Relaxed structures from a DFT study of Hf(OMe)4 adsorbed on TiN(111), with a full layer of O in the places of the next N

They can include metastable forms and reference structures, such as a clean host or a free molecule. Learned potentials proposed many of the starting structures, and made any amorphous part.

A slab (C4H12HfN36O28Ti48), relaxed in r2SCAN+rVV10 with the first 48 atoms held:
129
Lattice="10.3475 0 0 -5.1737 8.9612 0 0 0 33" pbc="T T F"
O 1.725 0 5
O 6.898 0 5
O -0.862 1.494 5
O 4.311 1.494 5
O 1.725 2.987 5
O 6.898 2.987 5
O -0.862 4.481 5
O 4.311 4.481 5
O -3.449 5.974 5
O 1.725 5.974 5
O -0.862 7.468 5
O 4.311 7.468 5
Ti 3.449 0 5.95
Ti 8.623 0 5.95
Ti 0.862 1.494 5.95
Ti 6.036 1.494 5.95
Ti -1.725 2.987 5.95
Ti 3.449 2.987 5.95
Ti 0.862 4.481 5.95
Ti 6.036 4.481 5.95
Ti -1.725 5.974 5.95
Ti 3.449 5.974 5.95
Ti -4.311 7.468 5.95
Ti 0.862 7.468 5.95
N 0 0 7.17
N 5.174 0 7.17
N 2.587 1.494 7.17
N 7.761 1.494 7.17
N 0 2.987 7.17
N 5.174 2.987 7.17
N -2.587 4.481 7.17
N 2.587 4.481 7.17
N 0 5.974 7.17
N 5.174 5.974 7.17
N -2.587 7.468 7.17
N 2.587 7.468 7.17
Ti 1.725 0 8.389
Ti 6.898 0 8.389
Ti -0.862 1.494 8.389
Ti 4.311 1.494 8.389
Ti 1.725 2.987 8.389
Ti 6.898 2.987 8.389
Ti -0.862 4.481 8.389
Ti 4.311 4.481 8.389
Ti -3.449 5.974 8.389
Ti 1.725 5.974 8.389
Ti -0.862 7.468 8.389
Ti 4.311 7.468 8.389
N 8.63 0.003 9.613
N 0.862 1.488 9.617
N 6.037 1.497 9.616
N -1.719 2.979 9.596
N 3.456 2.996 9.595
N 0.864 4.482 9.615
N 6.035 4.487 9.616
N -1.729 5.98 9.615
N 3.457 5.977 9.613
N -4.308 7.469 9.608
N 0.85 7.469 9.591
N -1.731 8.957 9.616
Ti 2.609 1.525 10.793
Ti 7.782 1.499 10.83
Ti -0.012 2.973 10.824
Ti 5.164 3.007 10.83
Ti -2.567 4.452 10.795
Ti 2.612 4.481 10.819
Ti -0.006 5.997 10.824
Ti 2.549 7.471 10.78
Ti -0.008 8.943 10.82
Ti 5.205 6.018 10.88
Ti -2.635 7.471 10.881
Ti -5.144 8.922 10.873
N 1.718 5.98 12.046
N 4.267 7.471 12.021
N 1.741 0.016 12.054
N -0.863 1.503 12.055
N 4.314 1.507 12.052
N 1.74 2.988 12.052
N 6.913 2.988 12.06
N -0.86 4.469 12.054
N 4.311 4.476 12.055
N -3.431 5.962 12.054
N -0.852 7.47 12.051
N 1.715 8.958 12.053
Ti 3.447 0.036 13.196
Ti 0.888 1.47 13.215
Ti 6.063 4.513 13.216
Ti -1.727 5.954 13.195
Ti 3.462 6.008 13.197
Ti 3.463 8.939 13.204
Ti 6.05 1.505 13.318
Ti 0.868 4.488 13.314
Ti 0.882 7.486 13.347
Ti -1.719 2.998 13.375
Ti 3.455 2.998 13.371
O 5.185 -0.001 14.236
O 2.595 1.503 14.235
O 7.756 1.502 14.227
O 0.002 2.998 14.225
O 5.168 2.977 14.229
O 2.58 4.47 14.228
O 0.022 5.966 14.202
O 2.586 7.467 14.233
O 10.307 0.039 14.349
O -2.575 4.482 14.252
O 5.132 5.942 14.355
O -2.398 7.467 14.534
Ti -4.289 7.471 14.634
H 1.889 6.568 16.308
O -4.043 7.486 16.481
H 3.523 2.554 16.66
H 5.109 1.767 16.77
H 0.922 5.16 16.782
O -0.061 6.967 16.798
Hf -1.827 7.654 16.753
C 1.106 6.219 16.985
O 3.472 0.552 17.069
H 4.518 6.668 17.128
C 4.102 1.797 17.196
C 5.23 7.439 17.428
H 4.735 8.412 17.453
H 1.458 6.326 18.017
H 4.165 2.079 18.251
O -2.354 6.847 18.444
H 5.66 7.199 18.399
H -0.692 5.961 19.308
C -1.698 6.314 19.562
H -2.267 5.467 19.959
H -1.608 7.066 20.353

A slab (C4H12HfN36O28Ti48), relaxed in r2SCAN+rVV10 with the first 48 atoms held:
129
Lattice="10.3475 0 0 -5.1737 8.9612 0 0 0 33" pbc="T T F"
O 1.725 0 5
O 6.898 0 5
O -0.862 1.494 5
O 4.311 1.494 5
O 1.725 2.987 5
O 6.898 2.987 5
O -0.862 4.481 5
O 4.311 4.481 5
O -3.449 5.974 5
O 1.725 5.974 5
O -0.862 7.468 5
O 4.311 7.468 5
Ti 3.449 0 5.95
Ti 8.623 0 5.95
Ti 0.862 1.494 5.95
Ti 6.036 1.494 5.95
Ti -1.725 2.987 5.95
Ti 3.449 2.987 5.95
Ti 0.862 4.481 5.95
Ti 6.036 4.481 5.95
Ti -1.725 5.974 5.95
Ti 3.449 5.974 5.95
Ti -4.311 7.468 5.95
Ti 0.862 7.468 5.95
N 0 0 7.17
N 5.174 0 7.17
N 2.587 1.494 7.17
N 7.761 1.494 7.17
N 0 2.987 7.17
N 5.174 2.987 7.17
N -2.587 4.481 7.17
N 2.587 4.481 7.17
N 0 5.974 7.17
N 5.174 5.974 7.17
N -2.587 7.468 7.17
N 2.587 7.468 7.17
Ti 1.725 0 8.389
Ti 6.898 0 8.389
Ti -0.862 1.494 8.389
Ti 4.311 1.494 8.389
Ti 1.725 2.987 8.389
Ti 6.898 2.987 8.389
Ti -0.862 4.481 8.389
Ti 4.311 4.481 8.389
Ti -3.449 5.974 8.389
Ti 1.725 5.974 8.389
Ti -0.862 7.468 8.389
Ti 4.311 7.468 8.389
N 3.45 0.002 9.605
N 8.604 0.005 9.6
N 0.864 1.496 9.617
N 6.03 1.486 9.612
N -1.724 2.988 9.618
N 3.446 2.979 9.612
N 0.876 4.467 9.601
N 6.043 4.493 9.591
N -1.719 5.983 9.613
N 3.449 5.975 9.618
N -4.307 7.477 9.613
N 0.864 7.47 9.617
Ti 10.302 0 10.792
Ti 7.738 1.491 10.844
Ti 0.012 2.994 10.846
Ti 5.198 3.028 10.785
Ti -2.592 4.508 10.812
Ti 2.597 4.46 10.843
Ti 0.022 5.934 10.793
Ti 5.2 5.983 10.811
Ti 2.588 7.481 10.846
Ti 2.603 1.448 10.869
Ti -2.557 7.519 10.872
Ti -0.048 8.953 10.869
N 1.679 0.007 12.018
N 4.34 1.542 12.007
N -3.445 5.98 12.035
N -0.834 7.431 12.02
N 9.475 1.488 12.073
N 1.721 2.987 12.067
N 6.906 2.986 12.051
N -0.858 4.477 12.064
N 4.307 4.487 12.051
N 1.726 5.963 12.073
N 4.306 7.47 12.063
N 1.727 8.957 12.067
Ti 0.894 1.47 13.237
Ti 5.979 1.469 13.235
Ti 3.456 2.924 13.235
Ti 5.999 4.414 13.234
Ti -1.685 6.002 13.179
Ti -4.306 7.516 13.174
Ti 0.826 7.482 13.237
Ti -1.73 3.005 13.325
Ti 3.466 5.979 13.329
Ti 8.629 0.026 13.381
Ti 0.881 4.498 13.381
O 7.75 1.503 14.234
O -0.012 3.001 14.229
O 5.162 2.967 14.217
O 2.602 4.476 14.233
O -0.003 5.97 14.235
O 2.609 7.465 14.231
O 5.173 8.955 14.234
O 7.695 4.556 14.308
O 5.27 5.958 14.303
O 2.579 1.483 14.352
O -2.652 7.354 14.445
O -0.006 8.949 14.353
Ti -1.74 8.931 14.996
Hf 6.801 5.834 16.035
H -0.604 4.149 16.563
O 3.495 0.095 16.73
H 4.157 3.266 16.812
O 5.912 4.329 16.785
H 5.642 2.299 16.884
O -1.796 5.815 16.86
O 6.035 7.371 16.885
H 4.214 8.328 16.892
H 0.459 0.42 17.014
H 0.246 5.638 17.004
C 5.174 3.231 17.218
C -0.664 5.054 17.177
C 5.219 8.413 17.32
C -1.607 8.824 18.112
H -0.691 4.756 18.232
H 5.115 3.223 18.312
H -1.818 7.771 18.304
H 5.135 8.399 18.413
H 4.568 0.118 18.466
H 2.83 0.493 18.617

A slab (C4H12HfN36O28Ti48), relaxed in r2SCAN+rVV10 with the first 48 atoms held:
129
Lattice="10.3475 0 0 -5.1737 8.9612 0 0 0 33" pbc="T T F"
O 1.725 0 5
O 6.898 0 5
O -0.862 1.494 5
O 4.311 1.494 5
O 1.725 2.987 5
O 6.898 2.987 5
O -0.862 4.481 5
O 4.311 4.481 5
O -3.449 5.974 5
O 1.725 5.974 5
O -0.862 7.468 5
O 4.311 7.468 5
Ti 3.449 0 5.95
Ti 8.623 0 5.95
Ti 0.862 1.494 5.95
Ti 6.036 1.494 5.95
Ti -1.725 2.987 5.95
Ti 3.449 2.987 5.95
Ti 0.862 4.481 5.95
Ti 6.036 4.481 5.95
Ti -1.725 5.974 5.95
Ti 3.449 5.974 5.95
Ti -4.311 7.468 5.95
Ti 0.862 7.468 5.95
N 0 0 7.17
N 5.174 0 7.17
N 2.587 1.494 7.17
N 7.761 1.494 7.17
N 0 2.987 7.17
N 5.174 2.987 7.17
N -2.587 4.481 7.17
N 2.587 4.481 7.17
N 0 5.974 7.17
N 5.174 5.974 7.17
N -2.587 7.468 7.17
N 2.587 7.468 7.17
Ti 1.725 0 8.389
Ti 6.898 0 8.389
Ti -0.862 1.494 8.389
Ti 4.311 1.494 8.389
Ti 1.725 2.987 8.389
Ti 6.898 2.987 8.389
Ti -0.862 4.481 8.389
Ti 4.311 4.481 8.389
Ti -3.449 5.974 8.389
Ti 1.725 5.974 8.389
Ti -0.862 7.468 8.389
Ti 4.311 7.468 8.389
N 3.449 0.009 9.615
N 8.629 0.004 9.616
N 0.871 1.498 9.616
N 6.031 1.5 9.615
N 3.447 2.992 9.61
N 8.607 2.986 9.601
N 0.868 4.48 9.612
N 6.028 4.475 9.617
N -1.727 5.973 9.615
N 3.45 5.968 9.614
N -4.301 7.483 9.6
N 0.87 7.455 9.596
Ti 0.029 0.012 10.834
Ti 7.74 1.504 10.838
Ti -0.04 2.99 10.775
Ti 7.741 4.465 10.83
Ti 0.015 5.972 10.831
Ti 5.197 6.011 10.773
Ti -2.582 7.496 10.838
Ti 2.584 7.455 10.825
Ti 0.021 8.927 10.775
Ti 2.62 1.534 10.886
Ti 5.123 2.983 10.88
Ti 2.607 4.452 10.887
N 4.344 1.444 12.019
N 1.664 2.988 12.015
N 4.344 4.533 12.017
N 1.733 5.964 12.047
N 1.723 0.003 12.061
N 6.902 0 12.056
N 9.479 1.502 12.063
N 6.9 2.991 12.059
N -0.871 4.477 12.063
N -3.453 5.985 12.059
N -0.861 7.467 12.055
N 4.322 7.473 12.059
Ti 3.437 0.049 13.202
Ti 0.906 1.539 13.228
Ti 6.005 1.538 13.205
Ti 0.893 4.457 13.232
Ti 5.985 4.475 13.229
Ti 3.466 5.944 13.229
Ti 0.9 7.424 13.226
Ti -1.701 2.999 13.349
Ti -1.712 5.976 13.348
Ti 8.627 0.01 13.357
Ti 6.038 7.461 13.353
O 7.765 1.484 14.231
O -2.582 4.484 14.226
O -0.016 5.986 14.23
O 5.174 5.976 14.248
O -2.583 7.455 14.235
O 2.587 7.491 14.23
O 5.166 8.954 14.228
O 0.003 2.987 14.25
O 2.586 1.488 14.36
O 5.186 2.987 14.362
O 2.571 4.514 14.353
O 0.012 8.939 14.372
Ti 3.44 3.011 14.972
Hf 0.121 8.717 16.405
H 1.609 0.594 16.739
O 3.423 3.049 16.73
H 6.5 3.326 16.726
H 1.093 5.103 16.702
H 2.652 5.943 16.79
H 7.963 2.342 16.901
H -3.469 7.79 16.859
O 6.187 1.319 17.011
O 0.992 7.132 16.979
O -1.681 8.789 16.997
C 1.637 5.913 17.198
C -3.057 8.727 17.242
C 6.938 2.475 17.256
C 3.454 2.977 18.125
H 6.955 2.691 18.329
H 1.689 5.703 18.271
H -3.249 8.789 18.318
H 4.107 2.159 18.436
H 2.445 2.801 18.508
H 3.832 3.92 18.532

A slab (C4H12HfN36O28Ti48), relaxed in r2SCAN+rVV10 with the first 48 atoms held:
129
Lattice="10.3475 0 0 -5.1737 8.9612 0 0 0 33" pbc="T T F"
O 1.725 0 5
O 6.898 0 5
O -0.862 1.494 5
O 4.311 1.494 5
O 1.725 2.987 5
O 6.898 2.987 5
O -0.862 4.481 5
O 4.311 4.481 5
O -3.449 5.974 5
O 1.725 5.974 5
O -0.862 7.468 5
O 4.311 7.468 5
Ti 3.449 0 5.95
Ti 8.623 0 5.95
Ti 0.862 1.494 5.95
Ti 6.036 1.494 5.95
Ti -1.725 2.987 5.95
Ti 3.449 2.987 5.95
Ti 0.862 4.481 5.95
Ti 6.036 4.481 5.95
Ti -1.725 5.974 5.95
Ti 3.449 5.974 5.95
Ti -4.311 7.468 5.95
Ti 0.862 7.468 5.95
N 0 0 7.17
N 5.174 0 7.17
N 2.587 1.494 7.17
N 7.761 1.494 7.17
N 0 2.987 7.17
N 5.174 2.987 7.17
N -2.587 4.481 7.17
N 2.587 4.481 7.17
N 0 5.974 7.17
N 5.174 5.974 7.17
N -2.587 7.468 7.17
N 2.587 7.468 7.17
Ti 1.725 0 8.389
Ti 6.898 0 8.389
Ti -0.862 1.494 8.389
Ti 4.311 1.494 8.389
Ti 1.725 2.987 8.389
Ti 6.898 2.987 8.389
Ti -0.862 4.481 8.389
Ti 4.311 4.481 8.389
Ti -3.449 5.974 8.389
Ti 1.725 5.974 8.389
Ti -0.862 7.468 8.389
Ti 4.311 7.468 8.389
N 3.448 0.007 9.616
N 8.624 0.002 9.615
N 0.87 1.497 9.613
N 6.031 1.499 9.615
N 3.452 2.989 9.608
N 8.611 2.989 9.591
N 0.87 4.483 9.613
N 6.03 4.476 9.617
N -1.723 5.977 9.616
N 3.449 5.968 9.617
N -4.304 7.477 9.595
N 0.868 7.46 9.596
Ti 0.025 0.001 10.818
Ti 7.754 1.516 10.824
Ti -0.038 2.991 10.781
Ti 7.753 4.462 10.821
Ti 0.021 5.98 10.83
Ti 5.196 6.006 10.793
Ti -2.597 7.488 10.83
Ti 2.575 7.454 10.824
Ti 0.02 8.933 10.795
Ti 2.617 1.538 10.88
Ti 5.125 2.99 10.881
Ti 2.616 4.441 10.874
N 9.479 1.5 12.045
N 1.68 2.991 12.022
N 4.33 1.483 12.055
N 6.909 2.99 12.051
N -0.872 4.478 12.053
N 4.328 4.497 12.054
N -3.447 5.987 12.052
N 1.723 5.984 12.055
N -0.848 7.469 12.059
N 4.326 7.469 12.051
N -3.45 8.957 12.054
N 1.726 8.951 12.054
Ti 3.476 0.031 13.215
Ti 0.874 1.527 13.197
Ti 6.033 1.476 13.198
Ti 0.875 4.459 13.205
Ti 6.034 4.516 13.199
Ti 3.474 5.952 13.215
Ti 8.629 0.007 13.311
Ti -1.705 3.006 13.349
Ti -1.711 5.986 13.315
Ti -4.306 7.479 13.37
Ti 0.868 7.479 13.375
O 7.783 1.486 14.2
O -0.002 2.985 14.235
O -2.573 4.48 14.236
O -0.004 5.984 14.227
O 5.181 5.986 14.234
O -2.592 7.458 14.227
O 2.588 7.48 14.225
O 5.166 8.951 14.228
O 5.184 0.002 14.252
O 2.546 4.52 14.349
O 2.544 1.458 14.354
O 5.358 2.991 14.533
Ti 3.471 2.989 14.623
H -0.772 2.004 16.329
O 3.708 2.997 16.477
H 6.163 7.061 16.632
H 8.581 0.592 16.73
H -2.603 6.264 16.722
O 7.626 2.412 16.82
Hf 5.902 3.196 16.779
C 8.78 1.637 16.983
O 6.105 5.056 17.025
H 1.948 2.125 17.125
C -3.606 6.296 17.157
C 2.613 2.946 17.402
H 2.071 3.892 17.364
H 9.122 1.69 18.022
H -3.533 6.569 18.214
H 3.031 2.778 18.393
O 5.363 2.519 18.523
H 6.994 1.643 19.452
C 6.019 2.088 19.684
H 5.413 1.335 20.197
H 6.179 2.924 20.373

A slab (C4H12HfN36O28Ti48), relaxed in r2SCAN+rVV10 with the first 48 atoms held:
129
Lattice="10.3475 0 0 -5.1737 8.9612 0 0 0 33" pbc="T T F"
O 1.725 0 5
O 6.898 0 5
O -0.862 1.494 5
O 4.311 1.494 5
O 1.725 2.987 5
O 6.898 2.987 5
O -0.862 4.481 5
O 4.311 4.481 5
O -3.449 5.974 5
O 1.725 5.974 5
O -0.862 7.468 5
O 4.311 7.468 5
Ti 3.449 0 5.95
Ti 8.623 0 5.95
Ti 0.862 1.494 5.95
Ti 6.036 1.494 5.95
Ti -1.725 2.987 5.95
Ti 3.449 2.987 5.95
Ti 0.862 4.481 5.95
Ti 6.036 4.481 5.95
Ti -1.725 5.974 5.95
Ti 3.449 5.974 5.95
Ti -4.311 7.468 5.95
Ti 0.862 7.468 5.95
N 0 0 7.17
N 5.174 0 7.17
N 2.587 1.494 7.17
N 7.761 1.494 7.17
N 0 2.987 7.17
N 5.174 2.987 7.17
N -2.587 4.481 7.17
N 2.587 4.481 7.17
N 0 5.974 7.17
N 5.174 5.974 7.17
N -2.587 7.468 7.17
N 2.587 7.468 7.17
Ti 1.725 0 8.389
Ti 6.898 0 8.389
Ti -0.862 1.494 8.389
Ti 4.311 1.494 8.389
Ti 1.725 2.987 8.389
Ti 6.898 2.987 8.389
Ti -0.862 4.481 8.389
Ti 4.311 4.481 8.389
Ti -3.449 5.974 8.389
Ti 1.725 5.974 8.389
Ti -0.862 7.468 8.389
Ti 4.311 7.468 8.389
N 0.862 1.486 9.617
N 6.036 1.495 9.615
N -1.718 2.978 9.591
N 3.453 2.998 9.595
N 0.864 4.483 9.616
N 6.035 4.489 9.613
N -1.726 5.982 9.613
N 3.455 5.977 9.616
N -4.312 7.471 9.608
N 0.853 7.468 9.596
N -1.73 8.958 9.617
N 3.456 8.96 9.615
Ti 2.603 1.528 10.793
Ti 7.783 1.499 10.824
Ti -0.012 2.971 10.82
Ti 5.162 3.009 10.818
Ti -2.565 4.45 10.78
Ti 2.609 4.482 10.83
Ti -0.006 5.995 10.83
Ti 2.552 7.471 10.795
Ti -0.006 8.944 10.823
Ti 5.197 6.023 10.88
Ti -2.636 7.473 10.873
Ti -5.147 8.921 10.881
N 6.907 2.985 12.045
N -3.424 5.938 12.022
N 1.73 0.022 12.055
N -0.865 1.504 12.051
N 4.305 1.507 12.051
N 1.734 2.996 12.052
N -0.86 4.471 12.053
N 4.308 4.478 12.054
N 1.718 5.987 12.059
N -0.854 7.471 12.055
N 4.293 7.478 12.055
N 1.714 8.957 12.054
Ti 3.417 0.01 13.215
Ti 0.893 1.509 13.199
Ti 6.059 4.507 13.197
Ti -1.75 5.974 13.204
Ti 3.463 6.012 13.215
Ti 3.434 8.949 13.197
Ti 6.039 1.502 13.31
Ti -1.718 3.013 13.348
Ti 0.865 4.498 13.315
Ti 3.456 2.997 13.37
Ti 0.869 7.478 13.375
O 5.183 0.007 14.225
O 2.592 1.505 14.234
O 7.743 1.509 14.199
O -0.008 2.998 14.236
O 5.168 2.975 14.227
O 2.581 4.471 14.227
O 7.759 4.478 14.235
O 0.01 5.975 14.227
O -2.531 7.452 14.349
O 2.583 7.477 14.252
O 5.164 5.918 14.353
O -0.091 0.16 14.533
Ti -4.321 7.487 14.619
H 7.293 3.319 16.327
O -4.434 7.69 16.473
H 3.022 2.872 16.642
H 6.557 1.756 16.723
H 1.543 3.847 16.728
Hf -0.199 0.722 16.779
O 8.611 1.828 16.82
O 1.312 1.824 17.034
C 7.365 2.446 16.98
H 6.033 5.727 17.113
C 2.069 2.994 17.165
H -2.844 6.713 17.36
C 6.412 6.712 17.395
H 7.239 2.768 18.019
H 2.268 3.195 18.222
H 6.056 6.986 18.387
O 4.642 8.864 18.513
H 8.214 0.85 19.423
C 9.077 0.219 19.662
H 3.536 8.263 20.134
H 9.701 0.75 20.389

A slab (C4H12HfN36O28Ti48), relaxed in r2SCAN+rVV10 with the first 48 atoms held:
129
Lattice="10.3475 0 0 -5.1737 8.9612 0 0 0 33" pbc="T T F"
O 1.725 0 5
O 6.898 0 5
O -0.862 1.494 5
O 4.311 1.494 5
O 1.725 2.987 5
O 6.898 2.987 5
O -0.862 4.481 5
O 4.311 4.481 5
O -3.449 5.974 5
O 1.725 5.974 5
O -0.862 7.468 5
O 4.311 7.468 5
Ti 3.449 0 5.95
Ti 8.623 0 5.95
Ti 0.862 1.494 5.95
Ti 6.036 1.494 5.95
Ti -1.725 2.987 5.95
Ti 3.449 2.987 5.95
Ti 0.862 4.481 5.95
Ti 6.036 4.481 5.95
Ti -1.725 5.974 5.95
Ti 3.449 5.974 5.95
Ti -4.311 7.468 5.95
Ti 0.862 7.468 5.95
N 0 0 7.17
N 5.174 0 7.17
N 2.587 1.494 7.17
N 7.761 1.494 7.17
N 0 2.987 7.17
N 5.174 2.987 7.17
N -2.587 4.481 7.17
N 2.587 4.481 7.17
N 0 5.974 7.17
N 5.174 5.974 7.17
N -2.587 7.468 7.17
N 2.587 7.468 7.17
Ti 1.725 0 8.389
Ti 6.898 0 8.389
Ti -0.862 1.494 8.389
Ti 4.311 1.494 8.389
Ti 1.725 2.987 8.389
Ti 6.898 2.987 8.389
Ti -0.862 4.481 8.389
Ti 4.311 4.481 8.389
Ti -3.449 5.974 8.389
Ti 1.725 5.974 8.389
Ti -0.862 7.468 8.389
Ti 4.311 7.468 8.389
N 3.448 0.002 9.617
N 8.624 0.002 9.617
N 0.871 1.496 9.612
N 6.029 1.495 9.612
N 3.45 2.989 9.604
N 8.61 2.988 9.592
N 0.871 4.481 9.612
N 6.027 4.482 9.614
N -1.722 5.978 9.619
N 3.448 5.974 9.617
N 0.868 7.45 9.6
N -4.306 7.488 9.6
Ti 0.017 0.017 10.845
Ti 7.745 1.514 10.819
Ti -0.044 2.988 10.788
Ti 7.744 4.464 10.808
Ti 0.017 5.963 10.848
Ti 5.198 6.017 10.79
Ti -2.598 7.48 10.839
Ti 2.575 7.463 10.84
Ti 0.029 8.924 10.792
Ti 2.623 1.535 10.875
Ti 5.12 2.991 10.867
Ti 2.623 4.446 10.87
N 4.332 1.455 12.02
N 1.67 2.99 12.007
N 6.896 2.99 12.035
N 4.332 4.523 12.021
N 9.486 1.489 12.053
N -0.862 4.491 12.052
N -3.446 5.981 12.06
N 1.729 5.98 12.066
N -0.852 7.463 12.07
N 4.324 7.475 12.07
N -3.444 8.959 12.068
N 1.728 8.957 12.066
Ti 3.467 0.046 13.233
Ti 0.92 1.538 13.233
Ti 5.997 1.481 13.175
Ti -1.64 2.997 13.238
Ti 0.927 4.45 13.236
Ti 5.997 4.504 13.174
Ti 3.468 5.944 13.233
Ti 8.622 0.031 13.322
Ti -1.711 5.965 13.328
Ti -4.318 7.485 13.392
Ti 0.864 7.476 13.379
O -0.003 0.009 14.236
O 5.176 0 14.235
O 0.026 2.989 14.218
O -0.003 5.963 14.232
O 5.182 5.978 14.231
O -2.596 7.445 14.232
O 2.583 7.486 14.233
O 7.729 1.587 14.306
O 7.728 4.393 14.304
O 2.603 1.496 14.35
O 5.31 2.989 14.447
O 2.604 4.483 14.353
Ti 3.489 2.99 14.998
Hf 7.072 2.994 16.033
O 3.349 2.988 16.731
H -3.492 6.418 16.653
H 1.506 8.488 16.666
O -1.528 3.008 16.782
H 0.316 3.908 16.842
O 6.173 1.516 16.881
H 0.326 2.134 16.862
O 6.165 4.481 16.863
H 5.128 6.249 17.006
H -0.188 8.812 17.071
C 6.016 0.177 17.248
C -0.206 3.022 17.22
C 6.12 5.833 17.217
C 3.546 3.118 18.114
H 6.247 0.046 18.311
H -0.172 3.035 18.315
H 6.329 5.951 18.287
H 4.535 2.734 18.368
H 3.478 4.172 18.393
H 2.772 2.548 18.635

A slab (C4H12HfN36O28Ti48), relaxed in r2SCAN+rVV10 with the first 48 atoms held:
129
Lattice="10.3475 0 0 -5.1737 8.9612 0 0 0 33" pbc="T T F"
O 1.725 0 5
O 6.898 0 5
O -0.862 1.494 5
O 4.311 1.494 5
O 1.725 2.987 5
O 6.898 2.987 5
O -0.862 4.481 5
O 4.311 4.481 5
O -3.449 5.974 5
O 1.725 5.974 5
O -0.862 7.468 5
O 4.311 7.468 5
Ti 3.449 0 5.95
Ti 8.623 0 5.95
Ti 0.862 1.494 5.95
Ti 6.036 1.494 5.95
Ti -1.725 2.987 5.95
Ti 3.449 2.987 5.95
Ti 0.862 4.481 5.95
Ti 6.036 4.481 5.95
Ti -1.725 5.974 5.95
Ti 3.449 5.974 5.95
Ti -4.311 7.468 5.95
Ti 0.862 7.468 5.95
N 0 0 7.17
N 5.174 0 7.17
N 2.587 1.494 7.17
N 7.761 1.494 7.17
N 0 2.987 7.17
N 5.174 2.987 7.17
N -2.587 4.481 7.17
N 2.587 4.481 7.17
N 0 5.974 7.17
N 5.174 5.974 7.17
N -2.587 7.468 7.17
N 2.587 7.468 7.17
Ti 1.725 0 8.389
Ti 6.898 0 8.389
Ti -0.862 1.494 8.389
Ti 4.311 1.494 8.389
Ti 1.725 2.987 8.389
Ti 6.898 2.987 8.389
Ti -0.862 4.481 8.389
Ti 4.311 4.481 8.389
Ti -3.449 5.974 8.389
Ti 1.725 5.974 8.389
Ti -0.862 7.468 8.389
Ti 4.311 7.468 8.389
N 8.63 0.001 9.613
N 0.862 1.489 9.617
N 6.038 1.497 9.615
N -1.718 2.98 9.595
N 3.455 2.997 9.596
N 0.863 4.482 9.616
N 6.036 4.488 9.616
N -1.728 5.981 9.614
N 3.457 5.976 9.613
N -4.308 7.469 9.608
N 0.85 7.468 9.592
N -1.732 8.958 9.617
Ti 2.606 1.527 10.792
Ti 7.785 1.499 10.825
Ti -0.011 2.974 10.829
Ti 5.163 3.009 10.826
Ti -2.563 4.454 10.794
Ti 2.61 4.482 10.825
Ti -0.007 5.997 10.829
Ti 2.55 7.469 10.78
Ti -0.007 8.943 10.815
Ti 5.203 6.019 10.88
Ti -2.635 7.471 10.881
Ti -5.143 8.923 10.873
N 4.312 1.508 12.049
N 4.266 7.471 12.02
N 1.718 8.96 12.047
N 1.742 0.017 12.055
N -0.862 1.502 12.054
N 1.741 2.989 12.058
N 6.912 2.988 12.054
N -0.857 4.471 12.057
N 4.311 4.476 12.057
N -3.431 5.962 12.053
N 1.715 5.981 12.052
N -0.851 7.47 12.05
Ti 3.448 0.034 13.192
Ti 0.889 1.472 13.218
Ti 6.062 4.516 13.213
Ti -1.727 5.952 13.197
Ti 3.46 6.008 13.202
Ti 3.467 8.939 13.2
Ti 6.054 1.509 13.316
Ti 0.864 4.492 13.317
Ti 0.883 7.478 13.346
Ti -1.714 3 13.364
Ti 3.451 3.001 13.382
O 5.193 0.015 14.2
O 2.602 1.496 14.248
O 7.757 1.502 14.225
O 0 2.994 14.226
O 5.17 2.973 14.227
O -2.581 4.475 14.239
O 2.58 4.471 14.23
O 0.014 5.981 14.238
O 2.586 7.469 14.233
O 5.134 5.942 14.348
O 10.307 0.036 14.357
O -2.397 7.474 14.533
Ti -4.287 7.469 14.64
H 1.895 8.401 16.306
O -4.034 7.439 16.484
H -1.584 3.433 16.657
Hf -1.814 7.29 16.748
H 6.089 0.841 16.775
H -0.014 4.253 16.763
O -0.051 7.985 16.797
C 1.109 8.745 16.982
O -1.675 5.433 17.073
H 4.487 8.164 17.134
C -1.018 4.201 17.193
C 5.248 7.444 17.442
H 4.813 6.445 17.494
H 1.46 8.644 18.014
H -0.945 3.916 18.247
H 5.673 7.732 18.402
O -2.346 8.101 18.436
H 4.46 0.093 19.283
C -1.685 8.627 19.555
H 2.882 0.457 20.007
H -1.52 7.851 20.31
